Relaxed structures from a DFT study of interstitial H near the interface of monoclinic HfO2(001) on amorphous SiO2

They can include metastable forms and reference structures, such as a clean host or a free molecule. Learned potentials proposed many of the starting structures, and made any amorphous part.

A periodic cell (HHf50O178Si39, charge -1), relaxed in HSE06:
268
Lattice="11.4649 0 0 0.1224 11.5557 0 0 0 26.6217" pbc="T T T"
O 10.468 1.856 0.101
O 2.888 8.669 0.099
O 7.946 8.818 0.081
O 3.441 11.357 0.084
O 0.475 4.032 0.295
O 6.212 4.168 0.33
O 1.225 6.755 0.255
O 9.633 5.301 0.446
O 0.592 9.318 0.516
O 7.473 0.253 0.65
O 2.83 2.321 0.564
Hf 5.708 11.42 0.689
O 5.409 7.035 0.803
Hf 3.487 6.782 0.998
Hf 10.009 8.991 0.963
Hf 0.792 2.354 1.227
Hf 7.824 4.485 1.254
Hf 9.166 0.789 1.405
Hf 4.767 3.213 1.414
Hf 2.408 10.136 1.546
Hf 0.156 5.513 1.555
Hf 6.819 7.985 1.658
O 1.182 0.298 1.775
O 8.319 2.673 1.839
O 3.646 4.896 1.792
O 5.872 9.735 1.89
O 10.616 7.336 1.986
O 5.495 1.45 2.378
O 10.143 10.682 2.411
O 7.757 6.172 2.455
O 3.3 8.376 2.582
O 10.819 1.764 2.746
O 0.966 3.761 2.713
O 8.62 8.671 2.716
O 6.333 4.024 2.846
O 1.736 6.276 2.813
O 3.878 10.978 2.782
O 10.306 5.083 3.2
O 8.168 0.555 3.301
O 3.614 2.877 3.283
O 1.268 9.742 3.285
O 5.919 7.593 3.504
Hf 0.238 0.013 3.623
Hf 7.172 2.286 3.687
Hf 2.642 4.622 3.725
Hf 9.519 6.957 3.675
Hf 4.854 9.353 3.737
Hf 3.991 1.058 4.037
Hf 1.79 7.933 4.117
Hf 8.69 10.296 4.089
Hf 10.885 3.35 4.181
Hf 6.339 5.696 4.171
O 1.954 0.812 4.417
O 8.87 3.037 4.531
O 4.352 5.413 4.502
O 6.671 10.042 4.464
O 11.245 7.553 4.558
O 5.881 1.316 5.052
O 8.232 5.932 5.12
O 10.563 10.557 5.052
O 1.335 3.641 5.188
O 3.663 8.251 5.165
O 11.171 1.474 5.35
O 6.617 3.784 5.404
O 2.084 6.079 5.425
O 8.972 8.384 5.372
O 4.391 10.72 5.352
O 3.618 2.029 5.935
O 1.382 8.964 5.924
O 8.299 11.297 5.935
O 10.511 4.406 5.967
O 5.98 6.599 6.065
Hf 1.613 1.744 6.289
Hf 8.497 4.062 6.341
Hf 10.871 8.625 6.324
Hf 6.302 10.968 6.286
Hf 3.953 6.365 6.372
Hf 9.922 0.419 6.702
Hf 5.337 2.755 6.719
Hf 3.122 9.656 6.737
Hf 0.794 5.065 6.8
Hf 7.722 7.355 6.78
O 2.146 11.439 7.047
O 8.99 2.242 7.145
O 6.73 9.128 7.108
O 4.374 4.534 7.151
O 11.327 6.862 7.242
O 10.893 10.28 7.648
O 6.226 1.055 7.67
O 1.668 3.354 7.755
O 8.584 5.665 7.777
O 4.015 7.965 7.775
O 4.8 10.526 7.935
O 0.119 1.292 7.959
O 7.039 3.631 8.003
O 9.367 8.2 8.036
O 2.463 5.922 8.05
O 8.844 0.086 8.524
O 2.023 9.302 8.512
O 4.305 2.439 8.558
O 11.164 4.709 8.631
O 6.681 7.041 8.69
Hf 7.928 1.874 8.898
Hf 5.683 8.81 8.932
Hf 1.102 11.112 8.869
Hf 3.334 4.207 8.974
Hf 10.244 6.518 9.059
Hf 4.719 0.599 9.282
Hf 0.174 2.894 9.378
Hf 7.113 5.212 9.429
Hf 2.502 7.558 9.448
Hf 9.39 9.837 9.35
O 2.72 0.261 9.67
O 7.403 9.545 9.733
O 9.65 2.437 9.885
O 5.108 4.902 9.868
O 0.538 7.111 9.926
O 11.264 10.134 10.206
O 6.599 0.845 10.261
O 2.031 3.181 10.326
O 8.968 5.385 10.405
O 4.433 7.741 10.397
O 7.347 3.295 10.536
O 5.15 10.231 10.516
O 0.478 0.993 10.553
O 2.841 5.601 10.641
O 9.701 7.918 10.733
O 4.33 1.618 11.077
O 2.118 8.842 11.109
O 8.977 10.957 11.141
O 11.261 3.876 11.262
Hf 2.333 1.211 11.524
O 6.722 6.127 11.525
Hf 9.225 3.633 11.584
Hf 4.719 5.932 11.621
Hf 7.07 10.464 11.6
Hf 0.122 8.261 11.703
Hf 6.139 2.205 11.791
Hf 10.76 11.54 11.826
Hf 3.858 9.47 11.894
Hf 1.564 4.592 12.028
Hf 8.416 7.036 12.376
O 7.535 8.766 12.378
O 3.026 11.142 12.356
O 5.014 3.859 12.494
O 1.465 6.882 12.573
O 11.024 9.847 12.713
O 9.639 1.65 12.811
O 7.205 0.677 12.885
O 2.544 2.89 12.854
O 7.619 3.078 13.045
O 4.007 7.72 13.005
O 9.356 4.95 13.088
O 5.459 10.508 13.094
O 0.683 0.653 13.163
O 10.485 7.081 13.179
O 3.293 5.397 13.271
Si 4.001 3.107 13.541
O 4.782 1.603 13.607
Si 8.248 1.711 13.648
Si 2.72 6.887 13.585
O 0.482 4.787 13.655
Si 10.596 5.59 13.927
Si 5.026 0.056 14.234
O 1.597 9.818 14.272
O 8.045 6.926 14.358
Si 0.805 11.269 14.464
O 3.89 3.518 15.055
O 2.306 7.403 15.066
O 10.77 10.998 15.071
O 3.913 11.068 15.081
O 8.183 1.692 15.274
O 6.126 0.253 15.391
O 10.417 5.397 15.528
Si 1.613 8.792 15.535
O 8.958 9.074 15.586
O 1.487 0.395 15.721
Si 8.19 7.64 15.772
O 11.534 8.63 15.957
Si 10.347 9.747 16.02
Si 6.876 1.392 16.235
Si 2.88 11.125 16.301
O 6.736 7.866 16.421
O 5.981 2.743 16.452
Si 4.585 3.584 16.493
O 2.448 9.595 16.679
O 4.739 5.16 16.789
O 8.954 6.828 16.978
Si 10.212 5.827 17.063
O 3.502 2.967 17.508
O 10.235 10.291 17.52
O 3.377 0.323 17.575
O 11.523 6.596 17.611
O 4.524 7.717 17.625
O 7.194 0.776 17.695
Si 6.033 8.319 17.784
Si 4.128 6.165 17.908
O 6.285 9.903 17.883
O 2.542 6.021 18.064
O 10.004 4.62 18.166
Si 3.048 1.695 18.374
O 1.475 1.723 18.705
Si 7.013 11.085 18.714
Si 1.143 6.374 18.773
Si 10.049 10.575 19.082
O 6.56 7.694 19.196
O 4.846 5.691 19.269
O 10.722 0.371 19.443
O 8.45 10.683 19.365
O 3.954 1.737 19.691
Si 10.667 4.36 19.653
O 0.611 5.163 19.702
O 1.299 7.703 19.658
Si 0.362 1.465 19.857
O 10.729 9.386 19.949
O 5.94 11.41 19.871
O 10.986 2.826 20.008
Si 6.029 6.437 20.064
O 7.26 5.436 20.284
Si 0.708 8.914 20.524
O 1.801 10.118 20.46
Si 4.802 0.801 20.687
O 9.698 4.88 20.837
O 1.167 0.993 21.201
O 5.802 1.738 21.517
Si 8.246 5.032 21.498
O 5.364 6.825 21.495
O 3.786 11.547 21.542
Si 2.185 11.232 21.59
O 5.188 4.21 22.025
O 7.714 3.611 22.121
O 0.543 8.48 22.075
Si 6.22 3.017 22.388
H 0.254 4.661 22.512
Si 4.974 5.711 22.611
O 8.226 6.231 22.603
O 1.723 10.602 23.024
O 3.483 5.794 23.164
Si 0.75 9.335 23.437
O 6.07 2.479 23.91
O 5.981 5.894 23.855
Si 7.386 6.655 23.948
Si 0.224 4.49 23.961
O 10.79 9.833 23.971
O 7.12 8.221 24.204
O 11.113 3.017 24.294
O 10.174 0.721 24.364
O 1.708 4.571 24.543
O 8.309 10.441 24.504
O 3.552 1.462 24.617
Si 3.19 5.145 24.642
O 10.685 5.59 24.57
O 1.348 8.405 24.608
Si 9.835 10.801 24.829
Si 4.834 2.443 24.934
O 4.19 3.908 24.976
Si 11.085 1.727 25.213
O 8.178 6.075 25.224
Si 7.294 9.436 25.283
O 1.139 1.215 25.663
O 3.456 6.223 25.746
Si 9.729 6.205 25.7
O 5.967 10.222 25.712
Si 2.76 1.151 26.007
O 10.19 7.707 25.994
Si 1.394 8.221 26.214
O 5.259 1.841 26.391
O 9.977 10.764 26.443

A periodic cell (HHf100O356Si78, charge +1), relaxed in HSE06:
535
Lattice="11.5873 11.5557 0 -11.3424 11.5557 0 0 0 26.6217" pbc="T T T"
O 0.774 15.666 0.008
O -0.969 1.827 0.104
O 0.515 4.082 0.052
O 2.872 8.635 0.092
O -3.535 8.84 0.105
O 7.955 8.83 0.108
O -8.013 11.327 0.097
O 3.478 11.296 0.104
O -0.799 13.426 0.092
O 2.999 20.199 0.106
O 1.167 6.732 0.203
O 1.302 18.295 0.197
O -5.19 15.703 0.308
O 6.262 15.716 0.298
O -1.845 5.299 0.523
O 0.585 9.306 0.511
O 2.906 13.826 0.498
O -8.564 13.857 0.512
O -1.664 16.814 0.508
O 0.708 20.87 0.506
O -3.88 11.82 0.62
O 7.581 11.816 0.618
Hf -5.773 11.415 0.683
Hf 5.697 11.392 0.698
O -6.057 7.018 0.805
O 5.459 7.019 0.752
Hf 3.551 6.779 0.944
Hf -1.47 9.016 0.973
Hf 3.627 18.358 1.042
Hf -1.346 20.58 0.978
Hf 0.781 2.237 1.222
Hf -3.719 4.489 1.245
Hf 0.933 13.766 1.243
Hf -3.592 16.039 1.247
Hf -2.212 12.35 1.406
Hf 9.246 12.351 1.41
Hf -6.624 14.747 1.391
Hf 4.857 14.744 1.408
Hf 0.124 5.588 1.585
Hf -9.057 10.116 1.56
Hf 2.411 10.079 1.563
Hf 0.259 17.162 1.601
Hf -4.655 7.994 1.68
Hf 6.827 7.984 1.679
O 3.618 4.905 1.76
O -10.148 11.876 1.781
O 1.332 11.867 1.784
O -3.016 14.245 1.805
O 8.426 14.245 1.812
O 3.728 16.442 1.752
O -5.612 9.738 1.89
O 5.867 9.727 1.896
O -0.844 7.356 2
O -0.707 18.911 2.003
O -1.334 10.691 2.395
O 10.127 10.69 2.393
O -5.869 13.007 2.361
O 5.591 12.996 2.365
O 0.907 3.777 2.542
O -3.732 6.164 2.46
O 1.026 15.339 2.524
O -3.582 17.722 2.45
O 3.289 8.35 2.568
O -8.175 8.363 2.578
O -0.646 1.747 2.738
O -2.855 8.67 2.715
O 8.623 8.667 2.721
O -0.509 13.295 2.737
O 1.671 6.269 2.821
O -7.609 10.966 2.79
O 3.86 10.951 2.788
O -5.029 15.574 2.823
O 6.415 15.569 2.821
O 1.835 17.841 2.797
O -1.142 5.119 3.227
O -7.798 14.411 3.225
O 3.656 14.399 3.225
O -0.998 16.683 3.234
O 1.248 9.731 3.27
O -3.19 12.117 3.274
O 8.268 12.115 3.284
O 1.373 21.298 3.271
O -5.569 7.592 3.503
O 5.895 7.575 3.488
Hf 2.62 4.62 3.697
Hf -1.972 6.972 3.711
Hf 0.338 11.549 3.664
Hf -11.128 11.564 3.66
Hf -4.195 13.845 3.691
Hf 7.272 13.847 3.695
Hf 2.746 16.166 3.702
Hf -1.85 18.529 3.72
Hf 4.841 9.342 3.755
Hf -6.619 9.36 3.758
Hf -7.372 12.615 4.038
Hf 4.095 12.599 4.04
Hf 1.769 7.925 4.137
Hf -2.797 10.302 4.1
Hf 8.666 10.303 4.104
Hf 1.892 19.499 4.148
Hf -0.606 3.357 4.16
Hf -5.147 5.691 4.18
Hf -0.486 14.907 4.161
Hf -5.026 17.24 4.182
O -9.405 12.347 4.412
O 2.06 12.338 4.412
O -2.609 3.041 4.507
O 4.324 5.387 4.481
O -4.806 10.041 4.459
O 6.658 10.026 4.463
O -2.485 14.597 4.504
O 4.442 16.949 4.47
O -0.24 7.558 4.565
O -0.112 19.117 4.564
O -0.918 10.555 5.045
O 10.546 10.558 5.044
O -5.477 12.878 5.034
O 5.986 12.874 5.036
O 1.307 3.641 5.1
O -3.248 5.935 5.115
O 1.43 15.192 5.091
O -3.122 17.489 5.113
O -7.82 8.259 5.162
O 3.646 8.251 5.16
O -0.309 1.47 5.336
O -0.186 13.024 5.335
O 2.071 6.078 5.413
O -2.51 8.389 5.369
O -7.08 10.728 5.354
O 4.383 10.722 5.35
O -4.733 15.337 5.386
O 6.729 15.338 5.382
O 2.189 17.633 5.405
O -2.384 19.941 5.373
O 1.364 8.97 5.918
O -3.181 11.305 5.919
O 8.282 11.3 5.924
O -7.745 13.605 5.901
O 3.719 13.601 5.899
O 1.487 20.531 5.923
O -0.966 4.385 5.956
O -5.509 6.591 6.049
O 5.96 6.592 6.049
O -0.842 15.937 5.955
Hf 1.595 1.741 6.289
Hf -2.982 4.058 6.349
Hf -0.611 8.62 6.345
Hf -5.177 10.966 6.302
Hf 6.285 10.961 6.302
Hf 1.718 13.292 6.288
Hf -0.49 20.179 6.349
Hf 3.931 6.357 6.38
Hf -2.859 15.612 6.351
Hf 4.051 17.916 6.379
Hf 3.107 9.654 6.75
Hf -1.437 11.976 6.717
Hf 10.028 11.978 6.716
Hf -6.023 14.311 6.722
Hf 5.442 14.309 6.72
Hf 0.774 5.066 6.792
Hf -3.764 7.351 6.794
Hf -8.353 9.661 6.754
Hf 0.896 16.623 6.792
Hf -3.642 18.905 6.797
O -9.325 11.449 7.043
O 2.139 11.445 7.04
O 4.37 4.535 7.144
O -4.749 9.126 7.1
O 6.719 9.124 7.105
O -2.37 13.793 7.133
O 9.093 13.793 7.131
O 4.486 16.09 7.135
O -0.147 6.857 7.236
O -0.025 18.413 7.235
O -0.586 10.277 7.643
O -0.463 21.834 7.644
O 1.651 3.354 7.712
O -5.134 12.607 7.658
O 6.33 12.605 7.658
O 1.772 14.91 7.707
O -2.894 5.655 7.767
O -7.463 7.958 7.766
O 4.002 7.957 7.766
O -2.77 17.21 7.767
O 0.104 1.289 7.948
O -6.677 10.518 7.934
O 4.787 10.517 7.932
O 0.228 12.844 7.947
O 2.451 5.914 8.038
O -2.11 8.191 8.03
O -4.319 15.179 7.993
O 7.143 15.179 7.99
O 2.572 17.472 8.035
O -1.985 19.747 8.033
O 2.01 9.3 8.507
O -2.517 11.636 8.516
O 8.949 11.637 8.517
O -7.061 13.988 8.537
O 4.402 13.988 8.534
O 2.133 20.858 8.508
O -0.309 4.707 8.616
O -0.185 16.263 8.615
O -4.797 7.036 8.676
O 6.668 7.034 8.678
Hf -5.796 8.806 8.944
Hf 5.669 8.806 8.944
Hf -10.376 11.114 8.878
Hf 1.089 11.111 8.877
Hf -3.431 13.427 8.906
Hf 8.034 13.427 8.904
Hf 3.325 4.208 8.977
Hf 3.446 15.763 8.973
Hf -1.232 6.511 9.069
Hf -1.11 18.067 9.072
Hf -6.641 12.154 9.29
Hf 4.824 12.152 9.287
Hf 0.159 2.894 9.376
Hf -4.365 5.206 9.437
Hf -2.087 9.83 9.361
Hf 9.378 9.832 9.363
Hf 0.281 14.449 9.376
Hf -4.243 16.761 9.441
Hf 2.491 7.552 9.458
Hf 2.613 19.11 9.458
O -4.073 9.537 9.729
O 7.392 9.534 9.731
O -8.636 11.814 9.666
O 2.829 11.813 9.664
O -1.827 2.438 9.867
O 0.529 7.099 9.923
O -1.704 13.993 9.869
O -6.246 16.448 9.863
O 5.217 16.449 9.858
O 0.651 18.656 9.924
O -0.208 10.134 10.2
O -0.086 21.69 10.201
O 2.021 3.182 10.305
O -4.755 12.401 10.254
O 6.71 12.4 10.253
O 2.143 14.738 10.301
O -2.501 5.376 10.392
O -7.037 7.738 10.389
O 4.428 7.738 10.39
O -2.378 16.93 10.393
O 0.466 0.993 10.548
O -6.325 10.229 10.515
O 5.14 10.229 10.513
O 0.588 12.548 10.546
O -4.004 14.847 10.531
O 7.46 14.847 10.528
O 2.836 5.602 10.636
O 2.957 17.158 10.634
O -1.77 7.914 10.727
O -1.647 19.467 10.731
O 2.112 8.83 11.107
O -2.494 10.95 11.137
O 8.971 10.95 11.137
O -7.025 13.179 11.067
O 4.439 13.179 11.064
O 2.234 20.385 11.108
O -0.213 3.869 11.252
O -0.089 15.425 11.252
O -4.749 6.117 11.511
Hf -9.022 12.767 11.529
Hf 2.443 12.765 11.526
O -4.625 17.674 11.515
Hf -2.248 3.624 11.585
Hf 4.711 5.922 11.63
Hf -4.402 10.457 11.606
Hf 7.063 10.457 11.606
Hf -2.125 15.179 11.588
Hf 4.833 17.478 11.627
Hf 0.116 8.245 11.713
Hf 0.238 19.801 11.714
Hf -0.708 11.531 11.833
Hf 10.757 11.531 11.833
Hf -5.214 13.756 11.796
Hf 6.251 13.755 11.793
Hf -7.611 9.466 11.901
Hf 3.854 9.464 11.899
Hf 1.552 4.593 12.034
Hf 1.675 16.148 12.033
O -8.445 11.139 12.342
O 3.022 11.138 12.339
Hf -3.054 7.029 12.384
O -3.944 8.756 12.374
O 7.525 8.758 12.379
Hf -2.933 18.586 12.393
O -6.333 15.415 12.49
O 5.132 15.414 12.489
O 1.463 6.868 12.574
O 1.585 18.423 12.576
O -0.448 9.833 12.707
O -0.327 21.389 12.709
O 2.541 2.892 12.846
O -1.707 13.204 12.795
O 9.757 13.204 12.794
O 2.664 14.446 12.843
O -4.138 12.227 12.878
O 7.326 12.227 12.877
O -7.458 7.701 12.994
O 4.006 7.702 12.996
O -3.728 14.625 13.039
O 7.736 14.625 13.037
O -2.12 4.943 13.081
O -6.012 10.51 13.088
O 5.455 10.509 13.085
O -1.996 16.498 13.087
O -0.981 7.065 13.174
O -10.655 12.205 13.155
O 0.815 12.207 13.152
O -0.86 18.622 13.181
O 3.286 5.386 13.273
O 3.409 16.94 13.272
Si -7.347 14.667 13.543
Si 4.118 14.665 13.54
Si 2.717 6.878 13.591
O -6.564 13.16 13.597
O 4.903 13.158 13.595
Si -3.094 13.259 13.644
Si 8.369 13.26 13.643
Si 2.841 18.433 13.589
O 0.467 4.774 13.652
O 0.591 16.329 13.653
Si -0.884 5.576 13.936
Si -0.759 17.132 13.939
Si -6.313 11.613 14.235
Si 5.155 11.612 14.232
O 1.603 9.822 14.27
O 1.725 21.376 14.269
O -3.387 6.925 14.362
O -3.273 18.481 14.371
Si -10.644 11.277 14.469
Si 0.825 11.281 14.467
O 2.304 7.406 15.065
O -0.681 11.017 15.057
O 10.783 11.008 15.065
O -7.546 11.065 15.079
O 3.92 11.063 15.072
O -7.45 15.073 15.057
O 4.011 15.065 15.057
O 2.433 18.96 15.065
O -3.145 13.239 15.267
O 8.318 13.239 15.265
O -5.208 11.814 15.383
O 6.257 11.81 15.383
O -1.066 5.368 15.534
Si 1.617 8.799 15.538
O -0.934 16.925 15.54
Si 1.742 20.352 15.536
O -2.494 9.101 15.562
O 8.97 9.093 15.574
O -9.839 11.958 15.721
O 1.631 11.96 15.72
Si -3.232 7.656 15.77
Si -3.118 19.207 15.781
O 0.074 8.648 15.968
Si -1.109 9.771 16.012
O 0.198 20.191 15.96
Si -0.984 21.315 16.017
Si 7.012 12.945 16.23
Si -4.454 12.95 16.23
Si -8.571 11.128 16.306
Si 2.899 11.126 16.301
O -4.693 7.859 16.407
O 6.77 7.859 16.429
O -5.341 14.305 16.433
O 6.12 14.297 16.438
Si -6.737 15.143 16.489
Si 4.726 15.137 16.487
O -9.007 9.597 16.679
O 2.463 9.597 16.678
O 4.77 5.162 16.783
O 4.889 16.714 16.775
O -2.435 6.88 16.981
O -2.322 18.423 16.987
Si -1.212 5.833 17.071
Si -1.093 17.387 17.076
O -1.231 10.329 17.506
O 10.249 10.302 17.518
O -7.807 14.525 17.516
O 3.654 14.527 17.519
O 0.158 6.539 17.561
O -6.892 7.712 17.645
O -7.947 11.88 17.577
O 3.53 11.88 17.569
O 0.267 18.106 17.578
O 4.576 7.709 17.672
O -4.141 12.342 17.693
O 7.332 12.335 17.691
Si -5.384 8.326 17.768
Si 6.084 8.318 17.797
Si 4.203 6.149 17.939
O -5.151 9.91 17.863
O 6.316 9.905 17.889
Si 4.317 17.711 17.917
O 2.626 5.993 18.144
O 2.739 17.554 18.127
O -1.455 4.673 18.222
O -1.322 16.223 18.228
Si 3.197 13.248 18.372
Si -8.269 13.254 18.377
O 1.5 1.73 18.707
Si -4.437 11.091 18.706
Si 7.04 11.09 18.714
O 1.624 13.268 18.701
Si 1.198 6.36 18.775
Si 1.32 17.924 18.775
Si -1.408 10.592 19.072
Si 10.07 10.588 19.079
O -4.808 7.705 19.167
O 6.66 7.698 19.195
O 4.987 5.659 19.263
O 5.089 17.231 19.253
O -3.004 10.699 19.368
O 8.474 10.698 19.373
O 10.871 11.933 19.445
O -0.608 11.938 19.451
O 1.309 7.714 19.627
O 1.45 19.271 19.637
Si -0.759 4.377 19.688
O 0.647 5.177 19.728
O -7.37 13.289 19.7
O 4.093 13.287 19.699
Si -0.63 15.932 19.692
O 0.776 16.744 19.744
Si 0.385 1.475 19.855
O -0.729 9.393 19.926
O -5.52 11.391 19.864
O 5.968 11.412 19.876
Si 0.509 13.02 19.851
O -0.592 20.95 19.947
O -0.456 2.834 20.007
Si -5.323 6.449 20.029
O -0.307 14.394 20.015
Si 6.147 6.436 20.061
O -4.099 5.459 20.317
O -3.951 17.017 20.333
O 1.809 10.12 20.45
Si 0.714 8.916 20.494
O -9.638 10.122 20.464
Si 0.855 20.477 20.502
Si -6.522 12.345 20.684
Si 4.936 12.339 20.685
O -1.683 4.868 20.929
O -1.54 16.414 20.948
O -10.157 12.555 21.205
O 1.311 12.553 21.203
Si -3.15 5.017 21.544
O 5.47 6.825 21.491
O -6.007 6.851 21.461
O 3.8 11.531 21.545
O -5.503 13.269 21.516
O 5.922 13.272 21.549
Si -9.262 11.242 21.587
Si 2.196 11.226 21.579
O -7.659 11.547 21.557
Si -3.015 16.564 21.563
O 0.539 8.48 22.05
O -6.112 15.752 21.986
O 5.332 15.77 21.974
O 7.851 15.155 22.136
O 0.697 20.018 22.059
O -3.59 15.143 22.152
Si -5.095 14.554 22.374
Si 6.355 14.569 22.369
Si 5.169 17.278 22.527
Si 5.031 5.698 22.565
O -3.212 6.189 22.686
O -3.038 17.729 22.715
O -9.743 10.607 23.024
O 1.719 10.601 23.017
O 3.538 5.82 23.102
O 3.662 17.387 23.095
Si 0.746 9.331 23.406
H 1.571 16.804 23.365
Si 0.881 20.89 23.41
O -5.507 5.862 23.856
O -0.684 9.829 23.949
O -5.286 14.032 23.904
O 6.159 14.097 23.916
O -5.347 17.385 23.858
Si -4.09 6.616 23.992
Si -3.955 18.151 24
O -0.556 21.356 23.953
O 1.773 16.426 24.236
O -4.365 8.177 24.253
O 7.123 8.157 24.263
O 10.262 12.244 24.33
O -1.207 12.272 24.335
O -0.23 2.976 24.418
O 1.693 4.683 24.362
O 0.036 14.502 24.396
O -3.181 10.412 24.495
O 8.287 10.397 24.488
Si 3.207 5.169 24.556
O 1.327 8.407 24.595
O 3.664 12.948 24.588
O -7.813 12.98 24.588
Si 3.46 16.79 24.587
O 1.47 19.949 24.592
O -0.671 17.013 24.727
O -0.777 5.487 24.757
Si -1.657 10.773 24.8
Si 9.812 10.756 24.797
Si -6.541 13.984 24.898
Si 4.918 13.962 24.91
O -7.216 15.438 24.926
O 4.145 15.396 24.922
Si 0.319 4.354 25.065
Si 0.398 15.895 25.095
Si -0.369 1.604 25.208
Si -0.2 13.129 25.21
O -3.338 6.027 25.301
Si -4.193 9.423 25.295
Si 7.284 9.406 25.297
O -3.207 17.567 25.326
O 3.442 6.21 25.708
O -5.52 10.21 25.713
O 5.957 10.191 25.724
O -10.211 12.627 25.676
O 1.275 12.552 25.662
O 3.564 17.795 25.744
Si -1.795 6.209 25.775
Si -1.67 17.759 25.785
O -1.339 7.715 26.005
Si 2.904 12.606 25.986
Si -8.577 12.651 25.982
O -1.187 19.251 26.004
Si 1.373 8.212 26.192
Si 1.506 19.783 26.197
O -1.486 10.778 26.416
O 9.972 10.752 26.413
O -6.138 13.384 26.37
O 5.331 13.388 26.374
